Relaxed structures from a DFT study of an O vacancy in amorphous Ga-Zn oxide (Ga:Zn = 2:1)

They can include metastable forms and reference structures, such as a clean host or a free molecule. Learned potentials proposed many of the starting structures, and made any amorphous part.

A periodic cell (Ga48O95Zn24), relaxed in r2SCAN:
167
Lattice="12.7984 0 0 0 12.7984 0 0 0 12.7984" pbc="T T T"
Ga 6.582 0.426 0.029
O 0.485 0.414 0.102
Ga 8.266 3.258 0.091
O 7.694 9.301 0.053
Ga 12.601 4.733 0.153
O 10.391 1.464 0.419
O 6.646 4.242 0.509
O 5.353 11.114 0.745
Zn 12.592 7.888 0.841
Ga 9.73 12.546 0.777
O 9.04 6.622 0.921
Zn 9.28 8.582 0.865
Ga 3.48 1.41 0.987
O 9.74 4.079 1.004
O 5.356 1.424 1.132
Ga 4.608 7.521 1.058
O 12.395 3.112 1.222
Zn 3.063 4.604 1.231
O 7.878 12.594 1.204
Zn 7.233 5.958 1.392
Ga 6.587 9.928 1.435
O 12.089 6.006 1.537
O 2.498 2.8 1.688
O 10.947 8.893 1.671
Ga 10.678 2.699 1.787
Ga 6.03 3.015 1.829
O 2.807 12.739 1.823
Zn 0.913 12.521 1.958
O 7.783 2.569 2.097
O 3.912 6.162 2.06
Zn 10.255 5.624 2.192
O 5.693 8.493 2.234
O 10.715 12.074 2.221
O 1.109 7.819 2.292
Zn 4.095 11.482 2.253
O 0.52 10.67 2.478
Ga 0.942 2.779 2.647
Ga 11.48 10.492 2.555
O 7.644 10.489 2.844
Ga 7.22 12.293 2.934
O 0.262 1.155 3.033
O 4.811 3.757 2.967
O 3.465 9.781 2.963
Ga 1.673 9.357 3.099
O 6.764 5.812 3.227
Ga 0.449 6.286 3.158
O 0.563 4.406 3.42
O 10.313 2.285 3.503
O 5.443 12.271 3.451
Ga 4.948 5.692 3.584
Zn 10.413 8.131 3.693
Ga 8.48 2.348 3.785
Ga 4.803 8.941 3.927
O 9.622 5.319 3.982
O 8.561 7.949 3.99
O 8.116 0.53 4.092
Zn 11.568 0.945 4.181
O 11.82 6.951 4.205
O 10.998 9.883 4.233
Ga 4.056 3.192 4.614
Ga 8.009 6.204 4.553
Zn 7.722 9.532 4.612
O 2.249 2.932 4.721
O 4.616 7.285 4.656
O 1.571 6.247 4.755
O 1.744 9.221 4.941
O 2.767 12.481 4.973
Ga 4.58 12.784 4.982
O 7.716 3.348 5.065
O 5.84 9.858 5.114
O 5.103 1.794 5.167
Ga 10.968 5.673 5.231
Ga 1.165 4.452 5.295
O 4.434 4.883 5.252
Zn 1.808 1.216 5.705
O 10.59 12.337 5.662
Zn 8.603 12.48 5.715
O 12.706 1.41 5.759
Zn 2.018 10.941 5.814
O 12.127 4.452 5.913
Ga 1.443 7.705 5.871
Ga 11.207 10.564 5.886
Ga 6.71 2.384 6.189
Ga 4.194 6.421 6.29
O 7.997 10.693 6.333
O 0.104 10.848 6.474
O 10.188 6.608 6.654
O 5.076 12.301 6.685
Ga 6.044 10.734 6.839
Ga 11.609 0.534 6.883
O 7.706 0.955 6.876
Ga 8.289 6.295 6.963
O 1.861 4.594 7.081
O 2.788 7.252 7.102
O 0.158 7.57 7.196
O 10.388 9.613 7.25
O 2.751 1.674 7.432
O 10.455 1.857 7.405
Zn 11.489 3.456 7.379
Ga 11.204 7.931 7.509
O 5.689 2.963 7.567
O 5.474 6.35 7.635
Zn 4.631 1.262 7.693
O 5.03 9.329 7.749
O 2.381 10.792 7.787
Zn 1.417 6.228 8.137
O 7.904 7.817 8.15
Ga 8.941 1.195 8.201
Ga 2.066 3.171 8.185
Ga 8.694 10.704 8.167
O 8.048 5.017 8.274
Ga 0.599 11.021 8.259
O 12.516 12.678 8.309
Ga 6.04 7.916 8.434
Zn 6.063 4.634 8.456
O 6.848 11.224 8.536
O 0.238 2.853 8.725
O 9.565 12.29 8.686
Ga 3.609 9.958 8.821
O 10.765 4.319 9.039
O 10.891 7.593 9.287
O 8.363 2.353 9.434
Ga 0.181 1.16 9.525
Ga 9 4.075 9.528
O 5.225 0.99 9.613
Ga 9.153 8.056 9.583
O 0.715 5.638 9.827
O 8.865 9.842 9.824
O 0.095 10.329 9.823
Ga 5.816 12.019 9.832
O 2.781 3.391 9.883
O 2.681 8.732 9.943
Ga 12.306 4.219 9.996
O 1.758 0.535 10.126
O 5.686 8.07 10.23
O 4.37 10.95 10.194
Zn 6.592 2.312 10.28
O 6.102 4.19 10.334
Zn 3.476 1.635 10.382
Zn 10.524 12.215 10.387
Zn 12.291 7.09 10.565
O 11.577 0.98 10.676
O 3.873 5.959 10.876
Ga 3.946 7.746 10.877
Ga 1.246 9.564 10.997
O 8.729 7.21 11.133
Ga 2.612 4.644 11.247
O 8.827 4.346 11.371
Zn 8.199 10.728 11.449
O 6.782 12.051 11.389
O 12.616 3.324 11.55
O 11.421 5.712 11.729
Zn 6.968 7.82 11.651
Ga 5.403 4.909 11.845
O 0.294 8.262 11.849
Ga 1.838 12.605 11.822
O 7.415 1.875 12.038
O 2.125 10.812 12.041
O 9.844 11.55 12.044
O 3.447 0.729 12.084
Ga 9.624 5.842 12.067
Zn 4.096 10.56 12.138
Ga 12.082 1.693 12.341
O 3.98 3.883 12.431
O 3.922 8.566 12.537
O 1.587 5.156 12.713
O 5.925 6.612 12.785

A periodic cell (Ga48O95Zn24), relaxed in HSE06:
167
Lattice="12.7984 0 0 0 12.7984 0 0 0 12.7984" pbc="T T T"
Ga 6.602 0.456 0.027
O 0.485 0.425 0.106
Ga 8.261 3.282 0.073
Ga 12.589 4.736 0.143
O 7.69 9.302 0.06
O 10.397 1.446 0.413
O 6.648 4.245 0.51
Zn 12.597 7.888 0.845
O 5.331 11.08 0.755
Ga 9.726 12.532 0.762
O 9.037 6.615 0.909
Zn 9.283 8.572 0.853
Ga 3.482 1.401 0.991
O 9.729 4.062 0.999
O 5.357 1.433 1.114
Ga 4.61 7.513 1.058
O 12.378 3.116 1.218
Zn 3.06 4.604 1.232
O 7.875 12.593 1.201
Zn 7.232 5.956 1.395
Ga 6.577 9.919 1.437
O 12.097 5.998 1.536
O 2.512 2.796 1.693
O 10.946 8.888 1.666
Ga 10.663 2.681 1.77
Ga 6.03 3.017 1.825
O 2.807 12.734 1.821
Zn 0.911 12.526 1.968
O 7.772 2.563 2.099
O 3.92 6.157 2.061
Zn 10.26 5.613 2.174
O 5.682 8.488 2.235
O 10.713 12.041 2.182
O 1.11 7.816 2.3
Zn 4.093 11.476 2.263
Ga 11.489 10.482 2.541
O 0.525 10.663 2.468
Ga 0.935 2.791 2.604
O 7.62 10.489 2.846
Ga 7.213 12.291 2.929
O 0.277 1.174 3.039
O 4.825 3.758 2.974
O 3.46 9.78 2.985
Ga 1.67 9.355 3.104
O 6.765 5.829 3.23
Ga 0.448 6.285 3.158
O 0.608 4.41 3.402
O 5.44 12.286 3.45
O 10.305 2.281 3.488
Ga 4.953 5.696 3.585
Zn 10.421 8.147 3.715
Ga 8.473 2.332 3.777
Ga 4.802 8.938 3.928
O 9.625 5.327 3.969
O 8.571 7.956 4.01
O 8.114 0.517 4.087
Zn 11.608 1.041 4.22
O 11.812 6.934 4.194
O 11.033 9.89 4.227
Ga 8.02 6.208 4.548
Ga 4.067 3.203 4.618
Zn 7.708 9.531 4.617
O 4.615 7.287 4.654
O 2.269 2.945 4.755
O 1.557 6.246 4.759
O 1.727 9.223 4.944
O 2.776 12.487 4.991
Ga 4.583 12.796 4.981
O 7.729 3.333 5.06
O 5.831 9.854 5.121
O 5.106 1.803 5.172
O 4.439 4.893 5.249
Ga 10.967 5.66 5.22
Ga 1.171 4.452 5.291
Zn 1.83 1.231 5.721
O 10.59 12.319 5.69
Zn 8.614 12.48 5.713
O 12.72 1.395 5.798
Zn 2.021 10.94 5.823
O 12.122 4.424 5.88
Ga 1.448 7.704 5.869
Ga 11.222 10.555 5.886
Ga 6.721 2.382 6.184
Ga 4.204 6.428 6.287
O 7.982 10.698 6.357
O 0.11 10.867 6.484
O 10.2 6.584 6.653
O 5.086 12.31 6.674
Ga 6.034 10.741 6.842
Ga 11.611 0.503 6.899
O 7.724 0.965 6.87
Ga 8.3 6.29 6.965
O 1.839 4.59 7.089
O 2.791 7.245 7.091
O 0.16 7.565 7.186
O 10.403 9.584 7.221
O 10.471 1.841 7.407
Zn 11.501 3.443 7.37
O 2.759 1.683 7.459
Ga 11.207 7.918 7.5
O 5.709 2.962 7.563
O 5.474 6.356 7.632
Zn 4.642 1.271 7.691
O 5.04 9.338 7.765
O 2.386 10.785 7.797
Zn 1.404 6.227 8.127
Ga 8.95 1.204 8.196
Ga 2.064 3.178 8.194
O 7.902 7.805 8.153
Ga 8.648 10.74 8.182
O 8.057 5.016 8.274
Ga 0.607 11.013 8.264
O 12.509 12.661 8.33
Ga 6.044 7.914 8.434
Zn 6.075 4.638 8.451
O 6.821 11.255 8.545
O 0.243 2.843 8.733
O 9.549 12.299 8.694
Ga 3.613 9.959 8.832
O 10.773 4.306 9.032
O 10.883 7.603 9.278
O 8.372 2.36 9.427
Ga 0.183 1.152 9.525
Ga 9.012 4.077 9.52
O 5.216 0.999 9.621
Ga 9.154 8.074 9.57
O 0.689 5.641 9.814
O 8.832 9.85 9.81
O 0.104 10.306 9.816
O 2.764 3.391 9.896
Ga 5.797 12.034 9.851
Ga 12.314 4.209 9.986
O 2.691 8.736 9.953
O 1.749 0.524 10.135
O 5.682 8.061 10.227
O 4.37 10.947 10.203
Zn 6.598 2.324 10.267
O 6.097 4.198 10.334
Zn 3.457 1.624 10.377
Zn 10.53 12.213 10.383
Zn 12.281 7.09 10.563
O 11.586 0.971 10.677
O 3.871 5.957 10.878
Ga 3.947 7.739 10.876
Ga 1.245 9.557 11.001
O 8.736 7.24 11.129
Ga 2.628 4.636 11.259
O 8.825 4.369 11.358
O 6.763 12.065 11.404
Zn 8.18 10.733 11.453
O 12.578 3.329 11.552
Zn 6.966 7.821 11.649
O 11.411 5.73 11.743
Ga 5.407 4.916 11.842
O 0.292 8.261 11.848
Ga 1.831 12.605 11.833
O 7.427 1.892 12.03
Ga 9.617 5.864 12.048
O 2.115 10.812 12.037
O 9.827 11.549 12.027
O 3.424 0.742 12.089
Zn 4.081 10.541 12.144
Ga 12.077 1.688 12.334
O 3.991 3.899 12.438
O 3.917 8.545 12.538
O 1.58 5.129 12.705
O 5.927 6.61 12.783
